Relaxed surfaces of Ca2Fe2O7 (Fd-3m)

Miller indices refer to the conventional cell with roughly a = 10.2 Å. A slab's termination, or an adsorbate's site, needn't be the most stable one. Unless it was free, the lattice is the bulk crystal's, which may come from another functional.

A (111) slab (16 Ca, 16 Fe and 56 O atoms, net moment 43.3 μB), relaxed in RPBE with the first 44 atoms held:
88
Lattice="7.1023 0 0 0 12.3016 0 0 0 26.6181" pbc="T T F"
O 3.97 2.292 11.094
O 6.683 2.292 11.094
O 5.327 4.642 11.094
O 0.419 8.443 11.094
O 3.132 8.443 11.094
O 1.776 10.792 11.094
Ca 1.776 1.025 11.477
Fe 5.327 1.025 11.477
Fe 0 4.101 11.477
Fe 3.551 4.101 11.477
Fe 1.776 7.176 11.477
Ca 5.327 7.176 11.477
Fe 0 10.251 11.477
Fe 3.551 10.251 11.477
O 1.776 3.559 11.859
O 0.419 5.909 11.859
O 3.132 5.909 11.859
O 5.327 9.71 11.859
O 3.97 12.06 11.859
O 6.683 12.06 11.859
O 5.327 1.509 13.309
O 3.97 3.858 13.309
O 6.683 3.858 13.309
O 1.776 7.66 13.309
O 0.419 10.009 13.309
O 3.132 10.009 13.309
O 1.776 1.025 13.651
O 5.327 7.176 13.651
Ca 0 0 14.376
Ca 3.551 0 14.376
Ca 1.776 3.075 14.376
Fe 5.327 3.075 14.376
Ca 0 6.151 14.376
Ca 3.551 6.151 14.376
Fe 1.776 9.226 14.376
Ca 5.327 9.226 14.376
O 1.776 5.126 15.101
O 5.327 11.276 15.101
O 3.97 2.292 15.443
O 6.683 2.292 15.443
O 5.327 4.642 15.443
O 0.419 8.443 15.443
O 3.132 8.443 15.443
O 1.776 10.792 15.443
O 5.285 11.299 7.336
O 5.32 3.067 7.632
O 1.654 3.69 7.605
O 2.972 5.892 7.606
O 1.76 9.233 7.646
Ca 3.463 2.222 8.371
Ca 3.393 8.021 8.529
Ca 0.007 2.29 8.611
Ca 5.22 5.061 8.583
Fe 1.954 5.01 8.68
Ca 0.15 8.211 8.734
Ca 1.796 11.129 8.668
Fe 5.313 11.301 8.947
O 1.762 0.951 9.002
O 5.378 7.213 9.03
O 5.299 0.609 9.525
O 3.942 10.443 9.542
O 6.722 10.488 9.536
O 3.243 4.236 9.613
O 1.733 6.691 9.646
O 0.363 4.412 9.65
O 0.391 0.181 17.029
O 1.797 2.625 17.018
O 3.076 0.221 17.232
Fe 3.636 2.102 17.16
Fe 5.331 5.023 17.164
O 3.965 6.418 17.224
O 6.688 6.436 17.179
Fe 0.061 8.242 17.158
Fe 3.473 8.237 17.162
O 5.328 8.759 17.208
Fe 1.766 11.203 17.157
Ca 1.759 5.112 17.312
Ca 5.324 11.294 17.322
Fe 0.032 2.032 17.425
O 5.221 1.52 17.7
O 3.979 3.859 17.664
O 6.62 3.951 17.712
O 1.771 7.694 17.673
O 0.444 9.991 17.679
O 3.108 9.978 17.666
O 0.348 1.844 19.046
O 5.308 6.398 21.15
O 5.511 7.605 21.191

A (111) slab with Cl added as an adsorbate (16 Ca, 1 Cl, 16 Fe and 56 O atoms, net moment 42.3 μB), relaxed in RPBE with the first 65 atoms held:
89
Lattice="7.1023 0 0 0 12.3016 0 0 0 26.6181" pbc="T T F"
O 5.285 11.299 6.086
O 5.32 3.067 6.382
O 1.654 3.69 6.355
O 2.972 5.892 6.356
O 1.76 9.233 6.396
Ca 3.463 2.222 7.121
Ca 5.22 5.061 7.333
Ca 3.393 8.021 7.279
Ca 0.007 2.29 7.361
Fe 1.954 5.01 7.43
Ca 1.796 11.129 7.418
Ca 0.15 8.211 7.484
Fe 5.313 11.301 7.697
O 1.762 0.951 7.752
O 5.378 7.213 7.78
O 5.299 0.609 8.275
O 3.942 10.443 8.292
O 6.722 10.488 8.286
O 3.243 4.236 8.363
O 0.363 4.412 8.4
O 1.733 6.691 8.396
O 3.97 2.292 9.844
O 6.683 2.292 9.844
O 5.327 4.642 9.844
O 0.419 8.443 9.844
O 3.132 8.443 9.844
O 1.776 10.792 9.844
Ca 1.776 1.025 10.227
Fe 5.327 1.025 10.227
Fe 0 4.101 10.227
Fe 3.551 4.101 10.227
Fe 1.776 7.176 10.227
Ca 5.327 7.176 10.227
Fe 0 10.251 10.227
Fe 3.551 10.251 10.227
O 1.776 3.559 10.609
O 0.419 5.909 10.609
O 3.132 5.909 10.609
O 5.327 9.71 10.609
O 3.97 12.06 10.609
O 6.683 12.06 10.609
O 5.327 1.509 12.059
O 3.97 3.858 12.059
O 6.683 3.858 12.059
O 1.776 7.66 12.059
O 0.419 10.009 12.059
O 3.132 10.009 12.059
O 1.776 1.025 12.401
O 5.327 7.176 12.401
Ca 0 0 13.126
Ca 3.551 0 13.126
Ca 1.776 3.075 13.126
Fe 5.327 3.075 13.126
Ca 0 6.151 13.126
Ca 3.551 6.151 13.126
Fe 1.776 9.226 13.126
Ca 5.327 9.226 13.126
O 1.776 5.126 13.851
O 5.327 11.276 13.851
O 3.97 2.292 14.193
O 6.683 2.292 14.193
O 5.327 4.642 14.193
O 0.419 8.443 14.193
O 3.132 8.443 14.193
O 1.776 10.792 14.193
O 0.385 0.188 15.814
O 1.778 2.633 15.763
Fe 3.636 2.098 15.902
Fe 5.316 5.042 15.906
O 6.684 6.416 15.947
Fe 0.063 8.242 15.91
Fe 3.47 8.25 15.914
Fe 1.757 11.212 15.903
O 3.081 0.229 15.99
Fe 7.085 2.096 16.021
O 3.968 6.399 15.976
O 5.326 8.753 15.96
Ca 1.763 5.111 16.068
Ca 5.326 11.282 16.066
O 5.253 1.525 16.398
O 3.982 3.846 16.409
O 6.633 3.901 16.412
O 1.773 7.691 16.42
O 0.441 9.987 16.427
O 3.104 9.979 16.419
O 0.327 1.752 17.881
Cl 0.926 2.957 18.869
O 5.3 6.285 19.941
O 5.408 7.505 19.93

A (111) slab with Cl added as an adsorbate (16 Ca, 1 Cl, 16 Fe and 56 O atoms, net moment 43.6 μB), relaxed in RPBE with the first 67 atoms held:
89
Lattice="7.1023 0 0 0 12.3016 0 0 0 26.6181" pbc="T T F"
O 5.308 6.398 4.218
O 5.511 7.605 4.177
O 0.348 1.844 6.322
O 5.221 1.52 7.668
O 3.979 3.859 7.704
O 6.62 3.951 7.656
O 1.771 7.694 7.695
O 0.444 9.991 7.69
O 3.108 9.978 7.702
Fe 0.032 2.032 7.943
Ca 5.324 11.294 8.046
O 3.076 0.221 8.136
Ca 1.759 5.112 8.056
O 3.965 6.418 8.144
Fe 3.636 2.102 8.208
Fe 5.331 5.023 8.204
O 6.688 6.436 8.189
Fe 0.061 8.242 8.21
Fe 3.473 8.237 8.207
O 5.328 8.759 8.16
Fe 1.766 11.203 8.211
O 0.391 0.181 8.339
O 1.797 2.625 8.35
O 3.97 2.292 9.925
O 6.683 2.292 9.925
O 5.327 4.642 9.925
O 0.419 8.443 9.925
O 3.132 8.443 9.925
O 1.776 10.792 9.925
O 1.776 5.126 10.267
O 5.327 11.276 10.267
Ca 0 0 10.992
Ca 3.551 0 10.992
Ca 1.776 3.075 10.992
Fe 5.327 3.075 10.992
Ca 0 6.151 10.992
Ca 3.551 6.151 10.992
Fe 1.776 9.226 10.992
Ca 5.327 9.226 10.992
O 1.776 1.025 11.717
O 5.327 7.176 11.717
O 5.327 1.509 12.059
O 3.97 3.858 12.059
O 6.683 3.858 12.059
O 1.776 7.66 12.059
O 0.419 10.009 12.059
O 3.132 10.009 12.059
O 1.776 3.559 13.509
O 0.419 5.909 13.509
O 3.132 5.909 13.509
O 5.327 9.71 13.509
O 3.97 12.06 13.509
O 6.683 12.06 13.509
Ca 1.776 1.025 13.891
Fe 5.327 1.025 13.891
Fe 0 4.101 13.891
Fe 3.551 4.101 13.891
Fe 1.776 7.176 13.891
Ca 5.327 7.176 13.891
Fe 0 10.251 13.891
Fe 3.551 10.251 13.891
O 3.97 2.292 14.274
O 6.683 2.292 14.274
O 5.327 4.642 14.274
O 0.419 8.443 14.274
O 3.132 8.443 14.274
O 1.776 10.792 14.274
O 3.232 4.307 15.707
O 0.365 4.384 15.691
O 1.735 6.716 15.706
O 5.322 0.595 15.837
O 3.937 10.454 15.829
O 6.716 10.465 15.833
O 5.313 7.269 16.184
O 1.777 0.935 16.317
Fe 5.321 11.287 16.421
Ca 1.779 11.134 16.694
Ca 3.52 2.225 16.809
Ca 0.061 2.298 16.76
Fe 1.929 5.042 16.795
Ca 3.379 8.017 16.816
Ca 0.115 8.111 16.763
Ca 5.288 5.127 16.865
O 5.33 3.016 17.696
O 1.808 3.583 17.707
O 3.132 5.849 17.725
O 1.773 9.281 17.715
O 5.313 11.29 18.029
Cl 0.284 5.986 18.504

A (111) slab with Cl added as an adsorbate (16 Ca, 1 Cl, 16 Fe and 56 O atoms, net moment 43.3 μB), relaxed in RPBE with the first 67 atoms held:
89
Lattice="7.1023 0 0 0 12.3016 0 0 0 26.6181" pbc="T T F"
O 5.308 6.398 4.218
O 5.511 7.605 4.177
O 0.348 1.844 6.322
O 5.221 1.52 7.668
O 3.979 3.859 7.704
O 6.62 3.951 7.656
O 1.771 7.694 7.695
O 0.444 9.991 7.69
O 3.108 9.978 7.702
Fe 0.032 2.032 7.943
Ca 5.324 11.294 8.046
O 3.076 0.221 8.136
Ca 1.759 5.112 8.056
O 3.965 6.418 8.144
Fe 3.636 2.102 8.208
Fe 5.331 5.023 8.204
O 6.688 6.436 8.189
Fe 0.061 8.242 8.21
Fe 3.473 8.237 8.207
O 5.328 8.759 8.16
Fe 1.766 11.203 8.211
O 0.391 0.181 8.339
O 1.797 2.625 8.35
O 3.97 2.292 9.925
O 6.683 2.292 9.925
O 5.327 4.642 9.925
O 0.419 8.443 9.925
O 3.132 8.443 9.925
O 1.776 10.792 9.925
O 1.776 5.126 10.267
O 5.327 11.276 10.267
Ca 0 0 10.992
Ca 3.551 0 10.992
Ca 1.776 3.075 10.992
Fe 5.327 3.075 10.992
Ca 0 6.151 10.992
Ca 3.551 6.151 10.992
Fe 1.776 9.226 10.992
Ca 5.327 9.226 10.992
O 1.776 1.025 11.717
O 5.327 7.176 11.717
O 5.327 1.509 12.059
O 3.97 3.858 12.059
O 6.683 3.858 12.059
O 1.776 7.66 12.059
O 0.419 10.009 12.059
O 3.132 10.009 12.059
O 1.776 3.559 13.509
O 0.419 5.909 13.509
O 3.132 5.909 13.509
O 5.327 9.71 13.509
O 3.97 12.06 13.509
O 6.683 12.06 13.509
Ca 1.776 1.025 13.891
Fe 5.327 1.025 13.891
Fe 0 4.101 13.891
Fe 3.551 4.101 13.891
Fe 1.776 7.176 13.891
Ca 5.327 7.176 13.891
Fe 0 10.251 13.891
Fe 3.551 10.251 13.891
O 3.97 2.292 14.274
O 6.683 2.292 14.274
O 5.327 4.642 14.274
O 0.419 8.443 14.274
O 3.132 8.443 14.274
O 1.776 10.792 14.274
O 1.739 6.669 15.741
O 3.279 4.231 15.762
O 0.341 4.399 15.758
O 3.943 10.451 15.826
O 6.727 10.497 15.832
O 5.305 0.644 15.863
O 1.765 0.952 16.338
O 5.373 7.21 16.338
Fe 5.316 11.307 16.418
Ca 0.157 8.218 16.63
Ca 0.073 2.261 16.683
Fe 1.97 4.991 16.697
Ca 5.245 5.12 16.688
Ca 1.803 11.105 16.698
Ca 3.452 2.172 16.825
Ca 3.38 8.014 16.863
O 1.7 3.62 17.735
O 1.758 9.213 17.716
O 3.009 5.848 17.771
O 5.342 3.08 17.941
O 5.289 11.294 18.03
Cl 5.362 2.898 19.636
